Relaxed structures from a DFT study of Cr on Ge's site in GeSi3 (P-4m2)

They can include metastable forms and reference structures, such as a clean host or a free molecule. Learned potentials proposed many of the starting structures, and made any amorphous part.

A periodic cell (CrGe11Si36, charge +2), relaxed in r2SCAN:
48
Lattice="-3.8855 -7.7711 -5.4926 3.8855 -7.7711 5.4926 -7.7711 3.8855 5.4926" pbc="T T T"
Si -5.758 -5.909 -2.854
Si -5.773 -3.943 -1.49
Si -1.998 -3.946 -1.485
Si -5.84 -7.762 -1.398
Si -1.942 -7.765 -1.394
Si -1.917 -11.668 -1.345
Ge -3.883 -11.647 0.014
Ge -7.785 -7.743 0.003
Ge -3.889 -7.749 -0.01
Ge -7.694 -3.888 -0.013
Ge -3.887 -3.89 -0.017
Si 0.002 -14.09 1.079
Si -3.856 -9.696 1.386
Si 0.023 -9.718 1.432
Si -7.764 -5.819 1.411
Si -3.887 -5.822 1.401
Si -0.01 -5.775 1.409
Si -3.89 -1.951 1.395
Si -7.762 -1.945 1.395
Si -0.02 -1.915 1.564
Si -9.776 -2.043 2.617
Si -1.928 -9.719 2.743
Si -5.809 -9.63 2.698
Si -1.949 -5.815 2.745
Si -5.83 -1.933 2.741
Si 1.986 -9.703 2.809
Si -9.665 -5.834 2.798
Si -5.823 -5.804 2.751
Si -2.006 -1.952 2.805
Si -1.949 -7.765 4.072
Si -5.819 -7.746 4.104
Si -5.826 -3.868 4.094
Si -1.946 -3.909 4.122
Si -5.821 0.017 4.079
Si -5.817 -11.478 4.175
Si 1.934 -7.626 4.215
Cr -7.752 3.194 5.07
Ge -7.807 0.074 5.405
Ge -7.733 -7.899 5.527
Ge -3.878 -7.769 5.497
Ge -7.761 -3.872 5.491
Ge -3.893 -3.874 5.505
Ge -0.072 -7.738 5.558
Si -3.898 -5.815 6.906
Si -3.882 -1.925 6.89
Si -0.023 -5.777 6.962
Si -5.821 -1.876 8.216
Si -2.015 -5.779 8.303

A periodic cell (CrGe11Si36, charge +2, atomic moments summing to 2.2 μB), relaxed in r2SCAN:
48
Lattice="-3.8855 -7.7711 -5.4926 3.8855 -7.7711 5.4926 -7.7711 3.8855 5.4926" pbc="T T T"
Cr -3.889 -7.747 -5.444
Si -5.84 -5.82 -2.741
Si -1.942 -11.662 -1.393
Si -5.83 -7.77 -1.396
Si -1.934 -7.771 -1.404
Si -5.839 -3.88 -1.386
Si -1.945 -3.88 -1.393
Ge -3.874 -7.774 -0.031
Ge -7.79 -3.884 -0.014
Ge -3.884 -3.882 -0.016
Si -3.877 -9.707 1.412
Si 0.004 -9.709 1.407
Si -7.777 -5.833 1.41
Si -3.883 -5.829 1.415
Si 0.002 -5.832 1.406
Si -0.006 -1.991 1.429
Si -7.776 -1.94 1.406
Si -3.887 -1.944 1.415
Si -0.004 -13.528 1.453
Si -5.824 -9.715 2.723
Si -1.936 -9.715 2.733
Si -9.711 -5.839 2.737
Si -5.829 -5.833 2.725
Si -1.937 -5.831 2.731
Si -1.954 -1.951 2.745
Si -9.703 -1.934 2.739
Si -5.831 -1.944 2.724
Si -5.84 -11.659 4.069
Si -5.824 -7.774 4.083
Si -1.936 -7.776 4.091
Si 1.955 -7.779 4.077
Si -5.827 -3.886 4.091
Si -1.944 -3.892 4.106
Si -5.831 -0.004 4.08
Ge -7.764 -7.762 5.464
Ge -3.88 -7.771 5.461
Ge 0.015 -7.771 5.475
Ge -7.764 -3.885 5.475
Ge -3.888 -3.894 5.473
Ge 0.005 -3.89 5.478
Ge -7.768 -0.005 5.462
Ge -3.891 -0.006 5.463
Si -3.888 -5.843 6.9
Si 0.001 -5.834 6.908
Si -3.889 -1.937 6.901
Si -5.825 -5.838 8.218
Si -1.944 -5.831 8.219
Si -5.828 -1.942 8.221

A periodic cell (CrGe11Si36, atomic moments summing to 2.1 μB), relaxed in r2SCAN:
48
Lattice="-3.8855 -7.7711 -5.4926 3.8855 -7.7711 5.4926 -7.7711 3.8855 5.4926" pbc="T T T"
Cr -3.874 -7.763 -5.442
Si -1.939 -9.723 -2.741
Si -5.84 -5.819 -2.732
Si -1.935 -11.669 -1.408
Si -5.831 -7.77 -1.407
Si -1.941 -7.771 -1.412
Si -5.843 -3.878 -1.393
Si -1.951 -3.873 -1.399
Ge -3.874 -11.657 -0.002
Ge -3.882 -7.764 -0.01
Ge -7.797 -3.885 0.008
Ge -3.892 -3.882 0.01
Si -0.004 -13.564 1.438
Si -3.878 -9.709 1.384
Si 0 -9.714 1.399
Si -7.776 -5.834 1.397
Si -3.885 -5.83 1.397
Si 0.001 -5.83 1.398
Si -0.007 -1.973 1.429
Si -7.778 -1.937 1.395
Si -3.885 -1.938 1.4
Si -5.823 -9.71 2.724
Si -1.943 -9.719 2.743
Si -5.83 -5.829 2.74
Si -1.941 -5.827 2.744
Si -5.832 -1.945 2.737
Si -1.955 -1.953 2.761
Si -9.707 -1.93 2.754
Si -5.853 -11.657 4.063
Si -5.821 -7.779 4.069
Si -1.93 -7.776 4.077
Si 1.977 -7.774 4.079
Si -5.824 -3.887 4.08
Si -1.944 -3.896 4.1
Si -5.831 0.002 4.066
Ge -7.761 -7.779 5.474
Ge -3.878 -7.778 5.476
Ge 0.02 -7.774 5.485
Ge -7.77 -3.885 5.483
Ge -3.889 -3.893 5.498
Ge -7.77 0.008 5.47
Ge -3.894 0.004 5.48
Si -3.888 -5.844 6.881
Si 0.005 -5.83 6.885
Si -3.884 -1.936 6.877
Si -5.825 -5.84 8.227
Si -1.943 -5.834 8.217
Si -5.823 -1.937 8.224

A periodic cell (CrGe11Si36, atomic moments summing to 3.2 μB), relaxed in r2SCAN:
48
Lattice="-3.8855 -7.7711 -5.4926 3.8855 -7.7711 5.4926 -7.7711 3.8855 5.4926" pbc="T T T"
Si -1.94 -9.729 -2.703
Si -5.854 -5.803 -2.699
Si -1.929 -5.79 -2.702
Si -1.926 -11.695 -1.393
Si -5.844 -7.764 -1.38
Si -1.924 -7.759 -1.392
Si -5.878 -3.858 -1.359
Si -1.954 -3.845 -1.367
Ge -3.875 -7.75 -0.017
Cr -11.59 -3.864 0.05
Ge -7.867 -3.875 -0.014
Ge -3.908 -3.87 0.019
Ge -0.003 -3.819 0.002
Si -3.865 -9.701 1.368
Si 0.01 -9.748 1.392
Si -7.809 -5.821 1.4
Si -3.894 -5.826 1.412
Si 0.005 -5.808 1.396
Si -7.803 -1.931 1.395
Si -3.885 -1.926 1.417
Si -0.011 -13.58 1.541
Si -0.017 -1.941 1.516
Si -5.811 -9.709 2.668
Si -1.936 -9.725 2.729
Si -5.854 -5.832 2.731
Si -1.937 -5.827 2.737
Si -5.851 -1.931 2.726
Si -1.965 -1.957 2.791
Si -5.881 -11.663 3.959
Si 2.051 -7.792 4.038
Si -5.828 -7.796 4.056
Si -1.9 -7.783 4.075
Si -5.829 -3.885 4.073
Si -1.948 -3.911 4.116
Si -5.85 0.02 4.066
Ge -3.87 -7.789 5.441
Ge 0.088 -7.79 5.442
Ge -7.754 -7.843 5.487
Ge -7.758 -3.886 5.491
Ge -3.897 -3.901 5.486
Ge 0.015 -3.9 5.487
Ge -3.916 0.012 5.479
Si -3.888 -5.866 6.86
Si 0.03 -5.86 6.87
Si -3.894 -1.936 6.863
Si -5.82 -5.848 8.198
Si -1.924 -5.847 8.161
Si -5.824 -1.95 8.209

A periodic cell (CrGe11Si36, charge -2, atomic moments summing to 2.2 μB), relaxed in r2SCAN:
48
Lattice="-3.8855 -7.7711 -5.4926 3.8855 -7.7711 5.4926 -7.7711 3.8855 5.4926" pbc="T T T"
Si -1.934 -9.729 -2.685
Si -5.827 -5.81 -2.699
Si -1.923 -5.785 -2.679
Si -1.911 -11.697 -1.405
Si -5.835 -7.762 -1.392
Si -1.924 -7.76 -1.396
Si -5.873 -3.867 -1.37
Si -1.938 -3.838 -1.376
Ge -3.865 -11.672 -0.003
Ge -3.876 -7.756 -0.002
Ge -0.005 -7.773 0.018
Ge -7.865 -3.874 -0.008
Ge -3.898 -3.87 0.03
Ge 0.003 -3.774 0.036
Si -0.004 -9.766 1.354
Si -3.872 -9.707 1.375
Si -7.805 -5.819 1.401
Si -3.891 -5.831 1.414
Si -0.008 -5.793 1.358
Si -7.798 -1.937 1.399
Si -3.871 -1.923 1.415
Si 0.019 -13.698 1.52
Si 0.015 -1.822 1.491
Si -5.821 -9.719 2.693
Si -1.931 -9.727 2.739
Si -5.852 -5.838 2.747
Si -1.93 -5.831 2.746
Si -5.842 -1.924 2.741
Si -1.937 -1.948 2.789
Si -5.924 -11.667 4.003
Si 2.021 -7.789 3.959
Si -5.824 -7.802 4.057
Si -1.887 -7.786 4.066
Si -5.845 -3.882 4.074
Si -1.949 -3.902 4.098
Si -5.848 0.025 4.071
Ge -7.747 -7.887 5.514
Ge -3.858 -7.792 5.453
Ge 0.098 -7.785 5.454
Cr 3.855 -7.746 5.494
Ge -3.9 -3.901 5.491
Ge -3.902 0.015 5.487
Si -3.889 -5.861 6.86
Si 0.034 -5.853 6.875
Si -3.899 -1.937 6.861
Si -5.845 -5.863 8.182
Si -1.926 -5.84 8.184
Si -5.849 -1.934 8.193

A periodic cell (CrGe11Si36, charge -2, atomic moments summing to 2.9 μB), relaxed in r2SCAN:
48
Lattice="-3.8855 -7.7711 -5.4926 3.8855 -7.7711 5.4926 -7.7711 3.8855 5.4926" pbc="T T T"
Si -1.94 -9.734 -2.708
Si -5.822 -5.802 -2.718
Si -1.94 -5.785 -2.706
Si -1.93 -11.695 -1.411
Si -5.835 -7.762 -1.4
Si -1.919 -7.76 -1.41
Si -5.827 -3.867 -1.373
Si -1.913 -3.84 -1.39
Ge -0.012 -11.765 0.019
Ge -7.772 -7.769 0.011
Ge -3.87 -7.759 -0.013
Ge -0.002 -7.774 0.01
Ge -7.781 -3.87 -0.011
Ge -3.866 -3.868 0.008
Ge 0.015 -3.789 0.022
Si -0.002 -9.765 1.366
Si -3.879 -9.711 1.373
Si -7.788 -5.814 1.402
Si -3.887 -5.824 1.399
Si -0.01 -5.789 1.365
Si -7.791 -1.94 1.405
Si -3.869 -1.923 1.399
Si 0.008 -13.696 1.482
Si 0.027 -1.843 1.457
Si -5.805 -9.742 2.721
Si -1.94 -9.722 2.737
Si 1.916 -9.712 2.715
Si -5.842 -5.839 2.748
Si -1.943 -5.827 2.743
Si 1.905 -5.841 2.718
Si -5.83 -1.927 2.74
Si -1.925 -1.947 2.764
Si 1.928 -7.778 4.027
Si -5.818 -11.675 4.056
Si -5.855 -7.804 4.072
Si -1.961 -7.78 4.077
Si -5.833 -3.883 4.081
Si -1.958 -3.892 4.097
Si -5.826 0.023 4.078
Ge 0.011 -7.787 5.436
Ge -3.909 -7.779 5.475
Ge -3.895 -3.901 5.504
Ge 0.007 -3.902 5.484
Si -3.89 -5.851 6.894
Si 0.027 -5.861 6.866
Si -3.894 -1.946 6.897
Si -1.905 -5.822 8.201
Cr -3.902 -3.872 10.938

A periodic cell (CrGe11Si36, charge -4), relaxed in r2SCAN:
48
Lattice="-3.8855 -7.7711 -5.4926 3.8855 -7.7711 5.4926 -7.7711 3.8855 5.4926" pbc="T T T"
Si -1.956 -9.719 -2.736
Si -5.743 -5.809 -2.725
Si -1.947 -5.799 -2.732
Si -1.925 -11.7 -1.44
Si -5.82 -7.76 -1.394
Si -1.915 -7.764 -1.43
Si -5.849 -3.887 -1.366
Si -1.932 -3.839 -1.423
Ge -0.009 -11.829 0.009
Ge -3.848 -11.677 0.017
Ge -7.758 -7.756 0.007
Ge -3.858 -7.778 0.014
Ge -0.015 -7.773 0.012
Ge -7.84 -3.866 -0.002
Ge -3.871 -3.867 0.021
Ge -0.017 -3.721 0.027
Si -0.026 -9.806 1.294
Si -0.031 -5.751 1.299
Si 0.057 -1.656 1.349
Si 0.058 -13.872 1.362
Si -3.892 -9.727 1.423
Si -7.771 -5.807 1.417
Si -3.866 -5.829 1.416
Si -7.761 -1.947 1.423
Si -3.821 -1.93 1.432
Si -5.832 -9.793 2.8
Si -1.91 -9.734 2.752
Si -5.824 -5.843 2.763
Si -1.904 -5.828 2.762
Si -5.798 -1.918 2.759
Si -1.85 -1.946 2.77
Si 1.902 -7.785 3.789
Si -5.83 -7.808 4.078
Si -1.863 -7.787 4.103
Si -5.825 -3.882 4.095
Si -1.93 -3.886 4.109
Si -5.839 0.029 4.092
Si -6.107 -11.662 4.316
Cr 3.543 -7.759 5.381
Ge -3.851 -7.782 5.481
Ge 0.139 -7.766 5.501
Ge -3.873 -3.901 5.515
Si -3.862 -5.855 6.905
Si 0.033 -5.836 6.941
Si -3.874 -1.93 6.892
Si -5.878 -5.887 8.131
Si -5.883 -1.905 8.138
Si -1.926 -5.76 8.298

A periodic cell (CrGe11Si36, charge -4, atomic moments summing to 2.5 μB), relaxed in r2SCAN:
48
Lattice="-3.8855 -7.7711 -5.4926 3.8855 -7.7711 5.4926 -7.7711 3.8855 5.4926" pbc="T T T"
Si -1.928 -9.737 -2.7
Si -5.812 -5.8 -2.719
Si -1.93 -5.791 -2.696
Si -1.93 -11.701 -1.424
Si -5.826 -7.76 -1.419
Si -1.923 -7.766 -1.41
Si -5.821 -3.86 -1.385
Si -1.907 -3.833 -1.412
Ge -0.017 -11.777 0.031
Ge -7.759 -7.768 0.012
Ge -3.871 -7.756 0.003
Ge -0.003 -7.78 0.026
Ge -7.762 -3.871 0.005
Ge -3.854 -3.862 0.012
Ge 0.019 -3.776 0.027
Si -0.023 -5.78 1.348
Si -0.025 -9.776 1.363
Si -3.887 -9.713 1.378
Si -7.784 -5.823 1.412
Si -3.888 -5.817 1.411
Si -7.785 -1.937 1.414
Si -3.868 -1.92 1.409
Si 0.017 -13.725 1.49
Si 0.041 -1.82 1.465
Si -5.81 -9.745 2.739
Si -1.944 -9.722 2.745
Si -1.936 -5.826 2.748
Si 1.898 -5.833 2.694
Si -5.819 -1.932 2.745
Si -5.835 -5.841 2.754
Si -1.911 -1.947 2.766
Si 1.899 -7.772 3.958
Si -5.83 -11.673 4.088
Si -5.862 -7.801 4.068
Si -1.962 -7.779 4.076
Si -5.839 -3.882 4.063
Si -1.956 -3.897 4.079
Si -5.821 0.022 4.071
Ge 0.03 -7.788 5.44
Cr 3.806 -7.761 5.433
Ge -3.909 -7.78 5.483
Ge -3.892 -3.901 5.496
Ge 0.01 -3.906 5.492
Si 0.022 -5.863 6.87
Si -3.891 -5.843 6.895
Si -3.898 -1.949 6.896
Si -5.863 -5.83 8.187
Si -1.904 -5.811 8.22

A periodic cell (CrGe11Si36, charge -4, atomic moments summing to 2.9 μB), relaxed in r2SCAN:
48
Lattice="-3.8855 -7.7711 -5.4926 3.8855 -7.7711 5.4926 -7.7711 3.8855 5.4926" pbc="T T T"
Si -1.939 -9.731 -2.701
Si -5.817 -5.806 -2.712
Si -1.93 -5.787 -2.69
Si -1.918 -11.699 -1.428
Si -5.851 -7.764 -1.405
Si -1.924 -7.762 -1.406
Si -5.808 -3.859 -1.391
Si -1.9 -3.834 -1.403
Ge -0.009 -11.794 0.036
Ge -7.782 -7.762 0.021
Ge -3.881 -7.761 -0.005
Ge 0.001 -7.773 0.023
Ge -7.751 -3.871 0.002
Ge -3.851 -3.867 0.017
Ge 0.018 -3.759 0.047
Si -0.016 -9.779 1.353
Si -3.883 -9.711 1.369
Si -7.791 -5.822 1.416
Si -3.897 -5.829 1.408
Si -0.025 -5.777 1.358
Si -7.789 -1.936 1.418
Si -3.873 -1.92 1.409
Si 0.015 -13.764 1.493
Si 0.031 -1.759 1.45
Si -5.803 -9.743 2.726
Si -1.94 -9.73 2.732
Si 1.908 -9.724 2.701
Si -1.943 -5.829 2.745
Si 1.897 -5.838 2.71
Si -5.826 -1.922 2.75
Si -5.843 -5.844 2.761
Si -1.915 -1.944 2.767
Si 1.909 -7.783 3.997
Si -5.81 -11.674 4.066
Si -5.858 -7.809 4.067
Si -1.98 -7.785 4.062
Si -5.834 -3.877 4.065
Si -1.94 -3.9 4.075
Si -5.834 0.028 4.076
Ge -0.001 -7.792 5.434
Ge -3.912 -7.786 5.487
Ge -3.882 -3.897 5.495
Ge 0.024 -3.907 5.486
Si 0.026 -5.866 6.865
Si -3.891 -5.847 6.894
Si -3.9 -1.942 6.897
Si -1.901 -5.82 8.212
Cr -3.92 -3.853 10.898

A periodic cell (CrGe11Si36, charge -3, atomic moments summing to 2.7 μB), relaxed in r2SCAN:
48
Lattice="-3.8855 -7.7711 -5.4926 3.8855 -7.7711 5.4926 -7.7711 3.8855 5.4926" pbc="T T T"
Si -1.941 -9.73 -2.699
Si -5.817 -5.809 -2.71
Si -1.937 -5.785 -2.694
Si -1.923 -11.7 -1.416
Si -5.834 -7.762 -1.396
Si -1.92 -7.759 -1.409
Si -5.823 -3.865 -1.377
Si -1.906 -3.835 -1.394
Ge -0.004 -11.792 0.032
Ge -7.771 -7.766 0.017
Ge -3.87 -7.758 -0.009
Ge -0.011 -7.773 0.02
Ge -7.781 -3.871 -0.009
Ge -3.86 -3.867 0.015
Ge 0.018 -3.759 0.041
Si -0.008 -9.774 1.35
Si -3.881 -9.708 1.37
Si -7.789 -5.814 1.407
Si -3.89 -5.829 1.403
Si -0.014 -5.783 1.351
Si -7.792 -1.94 1.407
Si -3.87 -1.92 1.405
Si 0.012 -13.761 1.489
Si 0.029 -1.77 1.457
Si -5.807 -9.74 2.72
Si -1.939 -9.721 2.737
Si 1.91 -9.722 2.705
Si -1.941 -5.831 2.745
Si 1.897 -5.84 2.716
Si -5.832 -1.92 2.749
Si -5.844 -5.845 2.757
Si -1.919 -1.939 2.768
Si -5.823 -11.674 4.05
Si 1.921 -7.785 4.005
Si -5.851 -7.809 4.07
Si -1.955 -7.782 4.072
Si -5.845 -3.881 4.08
Si -1.959 -3.894 4.087
Si -5.827 0.028 4.082
Ge 0.016 -7.788 5.438
Ge -3.902 -7.782 5.476
Ge -3.899 -3.901 5.5
Ge 0.01 -3.904 5.482
Si 0.032 -5.863 6.864
Si -3.888 -5.85 6.893
Si -3.9 -1.948 6.894
Si -1.901 -5.824 8.204
Cr -3.913 -3.863 10.906

A periodic cell (CrGe11Si36, charge -1, atomic moments summing to 2.5 μB), relaxed in r2SCAN:
48
Lattice="-3.8855 -7.7711 -5.4926 3.8855 -7.7711 5.4926 -7.7711 3.8855 5.4926" pbc="T T T"
Si -1.943 -9.731 -2.699
Si -5.842 -5.802 -2.698
Si -1.936 -5.784 -2.694
Si -1.916 -11.69 -1.4
Si -5.842 -7.764 -1.39
Si -1.924 -7.759 -1.4
Si -5.88 -3.866 -1.364
Si -1.946 -3.848 -1.368
Ge -3.866 -11.671 -0.004
Ge -3.875 -7.752 -0.012
Ge 0.002 -7.773 0.01
Cr -11.608 -3.866 0.032
Ge -7.869 -3.872 -0.006
Ge -3.906 -3.869 0.025
Ge -0.002 -3.806 0.023
Si 0.009 -9.753 1.38
Si -3.864 -9.705 1.365
Si -7.808 -5.82 1.397
Si -3.89 -5.827 1.407
Si 0.003 -5.802 1.383
Si -7.806 -1.933 1.397
Si -3.878 -1.925 1.411
Si -0.004 -13.63 1.517
Si -0.008 -1.895 1.494
Si -5.811 -9.709 2.675
Si -1.934 -9.727 2.737
Si -5.852 -5.834 2.737
Si -1.935 -5.827 2.744
Si -5.847 -1.93 2.732
Si -1.954 -1.958 2.793
Si -5.891 -11.664 3.965
Si 2.047 -7.787 4.022
Si -5.831 -7.798 4.058
Si -1.899 -7.783 4.069
Si -5.837 -3.884 4.073
Si -1.95 -3.904 4.111
Si -5.853 0.022 4.066
Ge 0.088 -7.788 5.448
Ge -7.754 -7.855 5.505
Ge -3.87 -7.79 5.451
Ge -3.901 -3.904 5.493
Ge -3.912 0.012 5.482
Si -3.892 -5.866 6.861
Si 0.035 -5.856 6.867
Si -3.895 -1.935 6.86
Si -5.829 -5.851 8.206
Si -1.922 -5.848 8.166
Si -5.83 -1.944 8.211

A periodic cell (CrGe11Si36, charge +1, atomic moments summing to 3.7 μB), relaxed in r2SCAN:
48
Lattice="-3.8855 -7.7711 -5.4926 3.8855 -7.7711 5.4926 -7.7711 3.8855 5.4926" pbc="T T T"
Si -1.979 -9.718 -2.732
Si -5.893 -5.828 -2.699
Si -1.972 -5.821 -2.719
Si -1.94 -11.681 -1.396
Si -5.868 -7.787 -1.382
Si -1.937 -7.775 -1.386
Si -5.871 -3.879 -1.376
Si -1.963 -3.876 -1.371
Ge -0.001 -11.713 0.011
Ge -3.898 -7.763 -0.027
Ge 0.002 -7.779 0.005
Ge -7.844 -3.898 0.029
Ge -3.916 -3.896 0.021
Ge -0.014 -3.846 0.012
Si -3.867 -9.719 1.361
Si 0.014 -9.734 1.431
Si -7.818 -5.86 1.414
Si -3.908 -5.851 1.414
Si 0.005 -5.831 1.429
Si -7.824 -1.936 1.404
Si -3.913 -1.95 1.416
Si -0.045 -1.876 1.424
Si -0.075 -13.617 1.518
Si -5.838 -9.679 2.652
Si -1.952 -9.731 2.736
Si -5.863 -5.852 2.739
Si -1.952 -5.838 2.737
Si -5.872 -1.964 2.732
Si 1.953 -5.858 2.763
Si -1.973 -1.95 2.753
Si -5.61 -11.712 3.771
Si -5.835 -7.803 4.082
Si -1.898 -7.789 4.075
Si -5.847 -3.908 4.078
Si -1.951 -3.904 4.088
Si -5.866 -0.023 4.079
Si 2.126 -7.799 4.152
Ge -3.868 -7.802 5.446
Ge 0.09 -7.819 5.441
Cr -7.417 -11.564 5.452
Ge -3.899 -3.907 5.465
Ge -0.006 -3.908 5.474
Ge -3.931 -0.013 5.481
Si -3.912 -5.867 6.846
Si 0.027 -5.88 6.841
Si -3.923 -1.962 6.864
Si -1.939 -5.936 8.113
Si -5.803 -5.838 8.244

A periodic cell (CrGe11Si36, charge +1, atomic moments summing to 2.7 μB), relaxed in r2SCAN:
48
Lattice="-3.8855 -7.7711 -5.4926 3.8855 -7.7711 5.4926 -7.7711 3.8855 5.4926" pbc="T T T"
Cr -3.874 -7.775 -5.422
Si -5.839 -5.832 -2.743
Si -1.945 -11.681 -1.402
Si -5.83 -7.784 -1.406
Si -1.939 -7.783 -1.414
Si -5.84 -3.886 -1.393
Si -1.951 -3.886 -1.405
Ge -3.879 -7.781 -0.023
Ge -7.794 -3.901 -0.006
Ge -3.887 -3.897 -0.009
Si -0.005 -13.532 1.441
Si -3.882 -9.72 1.39
Si 0.003 -9.719 1.403
Si 0.005 -5.85 1.405
Si -7.777 -5.848 1.399
Si -3.884 -5.844 1.396
Si -3.886 -1.954 1.398
Si -0.008 -2.03 1.433
Si -7.774 -1.949 1.393
Si -5.825 -9.725 2.721
Si -1.943 -9.73 2.73
Si -9.712 -5.851 2.74
Si -5.828 -5.841 2.726
Si -1.94 -5.841 2.73
Si -5.831 -1.957 2.724
Si -1.956 -1.966 2.746
Si -9.704 -1.946 2.736
Si -5.851 -11.669 4.067
Si -5.818 -7.786 4.067
Si -1.931 -7.788 4.079
Si 1.976 -7.788 4.085
Si -5.822 -3.9 4.076
Si -1.945 -3.912 4.098
Si -5.827 -0.015 4.067
Ge -7.77 -0.026 5.449
Ge -7.761 -7.772 5.452
Ge -3.877 -7.789 5.464
Ge 0.019 -7.783 5.476
Ge -7.763 -3.897 5.467
Ge -3.888 -3.901 5.482
Ge 0.002 -3.9 5.483
Ge -3.892 -0.012 5.471
Si -3.885 -5.854 6.879
Si 0.001 -5.843 6.894
Si -3.884 -1.951 6.881
Si -5.819 -5.847 8.215
Si -1.947 -5.844 8.216
Si -5.819 -1.952 8.22

A periodic cell (CrGe23Si72, atomic moments summing to 2.1 μB), relaxed in r2SCAN:
96
Lattice="7.7711 0 -10.9852 3.8855 11.6566 -5.4926 7.7711 3.8855 10.9852" pbc="T T T"
Si 9.713 5.832 -13.73
Si 9.711 9.712 -13.726
Si 9.71 7.77 -12.383
Si 9.712 11.656 -12.387
Si 13.599 11.654 -12.387
Ge 11.655 7.771 -10.985
Ge 11.656 11.655 -10.984
Si 7.774 1.949 -9.566
Si 7.77 5.828 -9.58
Si 11.656 5.826 -9.584
Si 7.772 9.709 -9.589
Si 11.655 9.713 -9.581
Si 15.541 13.597 -9.589
Si 5.826 1.944 -8.234
Si 9.719 1.943 -8.232
Si 5.827 5.823 -8.239
Si 9.714 5.824 -8.239
Si 9.71 9.715 -8.24
Si 13.6 9.716 -8.241
Si 5.826 3.886 -6.891
Si 9.721 3.886 -6.888
Si 5.83 7.768 -6.9
Si 9.709 7.77 -6.901
Si 13.599 7.772 -6.901
Si 5.834 11.655 -6.915
Si 9.715 11.658 -6.897
Si 13.601 11.657 -6.896
Ge 3.885 0.001 -5.491
Ge 7.772 3.882 -5.493
Ge 11.665 3.89 -5.488
Ge 7.77 7.77 -5.493
Ge 11.654 7.775 -5.503
Ge 7.768 11.656 -5.491
Ge 11.657 11.656 -5.492
Ge 15.546 11.653 -5.494
Cr 19.422 15.534 -5.493
Si 3.886 1.948 -4.095
Si 7.772 1.94 -4.088
Si 3.885 5.828 -4.087
Si 7.775 5.825 -4.092
Si 11.656 5.838 -4.096
Si 3.889 9.7 -4.067
Si 7.769 9.712 -4.09
Si 11.658 9.711 -4.093
Si 15.543 9.71 -4.092
Si 11.656 13.599 -4.091
Si 15.545 13.594 -4.09
Si 13.6 5.836 -2.756
Si 9.715 9.712 -2.75
Si 5.826 1.945 -2.747
Si 9.717 1.943 -2.745
Si 5.832 5.833 -2.747
Si 9.718 5.83 -2.746
Si 5.835 9.709 -2.737
Si 13.601 9.714 -2.749
Si 13.601 13.601 -2.75
Si 1.942 3.886 -1.405
Si 5.827 3.888 -1.405
Si 9.713 3.887 -1.403
Si 13.587 3.888 -1.425
Si 5.835 7.768 -1.392
Si 9.718 7.772 -1.402
Si 13.599 7.772 -1.407
Si 9.71 11.655 -1.408
Si 13.599 11.657 -1.409
Ge 3.884 3.884 -0.002
Ge 7.77 3.886 0
Ge 11.659 3.884 0.006
Ge 7.779 7.767 0.006
Ge 11.661 7.771 0.002
Ge 15.54 7.771 -0.004
Ge 7.77 11.653 -0.001
Ge 11.655 11.655 -0.007
Ge 15.538 11.651 -0.003
Si 3.884 1.942 1.402
Si 7.774 5.824 1.407
Si 11.658 5.829 1.405
Si 7.774 9.712 1.403
Si 11.658 9.716 1.4
Si 11.658 13.593 1.399
Si 5.827 1.943 2.744
Si 5.828 5.828 2.745
Si 9.716 5.827 2.748
Si 9.717 9.717 2.745
Si 9.713 13.597 2.737
Si 13.601 13.593 2.74
Si 5.832 3.885 4.088
Si 9.714 3.885 4.09
Si 9.714 7.773 4.085
Si 9.716 11.66 4.086
Ge 7.773 3.884 5.495
Ge 7.771 7.77 5.487
Ge 11.654 7.776 5.491
Ge 11.659 11.657 5.487
Si 7.773 5.83 6.892
Si 9.715 5.833 8.233
